Relaxed structures: I4/m Zr5Te4(110) on Im-3m K(100)

4 cells of Zr5Te4(110) on 4 of K(100), with [001] along [01-1]; the film is strained by −1.8% and −3.1% in the plane and +2.2% along its normal. The learned potential PET-MAD placed the film on the substrate, for up to three pairs of terminations. DFT then relaxed up to 6 Å on each side of the interface, with the rest of the substrate held and the rest of the film rigid, and the same atoms of each slab alone.

The interface (20 K, 32 Te and 40 Zr atoms), relaxed in r2SCAN+rVV10:
92
Lattice="5.304 5.304 0 -10.608 10.608 0 0 0 38.4" pbc="T T F"
K -5.303 5.303 6.677
K 0.001 5.303 6.677
K -10.607 10.607 6.677
K -5.303 10.607 6.677
K -2.651 7.951 9.326
K 2.653 7.951 9.326
K -7.955 13.255 9.326
K -2.651 13.255 9.326
K 0 0 11.975
K -5.304 5.304 11.975
K 0 5.304 11.975
K -5.304 10.608 11.975
K -2.197 7.547 14.203
K -8.64 8.773 14.969
K -3.566 3.673 15.54
K -6.949 12.416 15.477
K 0.963 4.594 16.309
K -0.861 1.117 16.395
K -2.52 10.713 16.544
K -5.199 8.143 16.557
Te -1.35 4.233 18.705
Te 1.352 6.913 18.706
Te -7.906 8.168 18.7
Te -5.336 10.914 18.677
Zr -1.543 7.133 18.876
Zr -8.244 11.033 18.944
Zr -5.464 13.82 18.931
Zr -4.223 4.481 19.016
Te 2.303 3.27 19.483
Te -0.382 0.652 19.628
Te -4.315 7.274 19.605
Te -1.702 9.894 19.615
Zr -2.167 2.44 20.927
Zr 0.512 5.059 20.891
Zr -6.122 9.078 20.904
Zr -3.506 11.696 20.91
Zr -2.531 5.486 21.338
Zr 0.09 8.107 21.34
Zr -9.181 9.449 21.334
Zr -6.529 12.107 21.318
Zr 1.055 1.913 21.774
Zr 3.661 4.52 21.775
Zr -5.592 5.866 21.789
Zr -2.958 8.53 21.817
Te -0.763 3.695 23.142
Te 1.878 6.336 23.141
Te -7.402 7.672 23.125
Te -4.756 10.327 23.157
Zr -3.557 3.827 23.901
Zr -0.905 6.479 23.901
Te -3.79 6.714 23.914
Te -1.137 9.366 23.914
Zr -7.535 10.457 23.901
Te -10.42 10.692 23.914
Zr -4.883 13.109 23.901
Te -7.768 13.344 23.914
Te -2.672 2.909 26.546
Te -0.02 5.561 26.546
Te -6.65 9.539 26.546
Te -3.998 12.191 26.546
Zr -2.902 5.8 26.555
Zr -0.25 8.452 26.555
Zr -9.532 9.778 26.555
Zr -6.88 12.43 26.555
Te 0.957 1.95 27.335
Te 3.609 4.602 27.335
Te -5.673 5.928 27.335
Te -3.021 8.58 27.335
Zr -0.87 3.765 28.685
Zr 1.782 6.417 28.685
Zr -7.5 7.743 28.685
Zr -4.848 10.395 28.685
Zr -3.898 4.147 29.089
Zr -1.246 6.799 29.089
Zr -7.876 10.777 29.089
Zr -5.224 13.429 29.089
Zr -0.295 0.545 29.583
Zr 2.357 3.197 29.583
Zr -4.273 7.175 29.583
Zr -1.621 9.827 29.583
Te -2.104 2.35 30.942
Te 0.548 5.002 30.942
Te -6.082 8.98 30.942
Te -3.43 11.632 30.942
Zr -2.269 5.169 31.393
Zr 0.383 7.821 31.393
Zr -8.899 9.147 31.393
Zr -6.247 11.799 31.393
Te -5.109 5.358 31.719
Te -2.457 8.01 31.719
Te -9.086 11.988 31.719
Te -6.434 14.64 31.719

The strained slab of I4/m Zr5Te4(110) alone (32 Te and 40 Zr atoms), relaxed in r2SCAN+rVV10:
72
Lattice="5.304 5.304 0 -10.608 10.608 0 0 0 26.88" pbc="T T F"
Te -1.308 4.24 6.973
Te 1.344 6.892 6.973
Te -7.938 8.218 6.973
Te -5.286 10.87 6.973
Zr -4.165 4.445 7.268
Zr -1.513 7.097 7.268
Zr -8.143 11.075 7.268
Zr -5.491 13.727 7.268
Te -0.341 0.622 7.723
Te 2.311 3.274 7.723
Te -4.319 7.252 7.723
Te -1.667 9.903 7.723
Zr -2.115 2.395 9.127
Zr 0.536 5.047 9.127
Zr -6.093 9.025 9.127
Zr -3.442 11.677 9.127
Zr -2.528 5.461 9.58
Zr 0.124 8.113 9.58
Zr -9.158 9.439 9.58
Zr -6.506 12.091 9.58
Zr 1.053 1.879 9.972
Zr 3.705 4.531 9.972
Zr -5.577 5.857 9.972
Zr -2.925 8.509 9.972
Te -0.745 3.676 11.359
Te 1.907 6.328 11.359
Te -7.375 7.654 11.359
Te -4.723 10.306 11.359
Zr -3.537 3.817 12.113
Zr -0.885 6.469 12.113
Te -3.769 6.704 12.126
Te -1.117 9.356 12.126
Zr -7.515 10.447 12.113
Te -10.399 10.682 12.126
Zr -4.863 13.099 12.113
Te -7.747 13.334 12.126
Te -2.652 2.898 14.758
Te 0 5.55 14.758
Zr -2.881 5.789 14.766
Zr -0.229 8.441 14.766
Te -6.63 9.528 14.758
Zr -9.511 9.767 14.766
Te -3.978 12.18 14.758
Zr -6.859 12.419 14.766
Te 0.977 1.939 15.547
Te 3.629 4.591 15.547
Te -5.653 5.917 15.547
Te -3.001 8.569 15.547
Zr -0.85 3.754 16.896
Zr 1.803 6.406 16.896
Zr -7.479 7.732 16.896
Zr -4.827 10.384 16.896
Zr -3.877 4.137 17.301
Zr -1.225 6.789 17.301
Zr -7.855 10.767 17.301
Zr -5.203 13.419 17.301
Zr -0.274 0.534 17.794
Zr 2.378 3.187 17.794
Zr -4.253 7.165 17.794
Zr -1.6 9.816 17.794
Te -2.084 2.339 19.154
Te 0.568 4.991 19.154
Te -6.062 8.969 19.154
Te -3.41 11.621 19.154
Zr -2.248 5.159 19.605
Zr 0.403 7.811 19.605
Zr -8.879 9.136 19.605
Zr -6.226 11.789 19.605
Te -5.088 5.347 19.931
Te -2.436 7.999 19.931
Te -9.066 11.977 19.931
Te -6.414 14.629 19.931
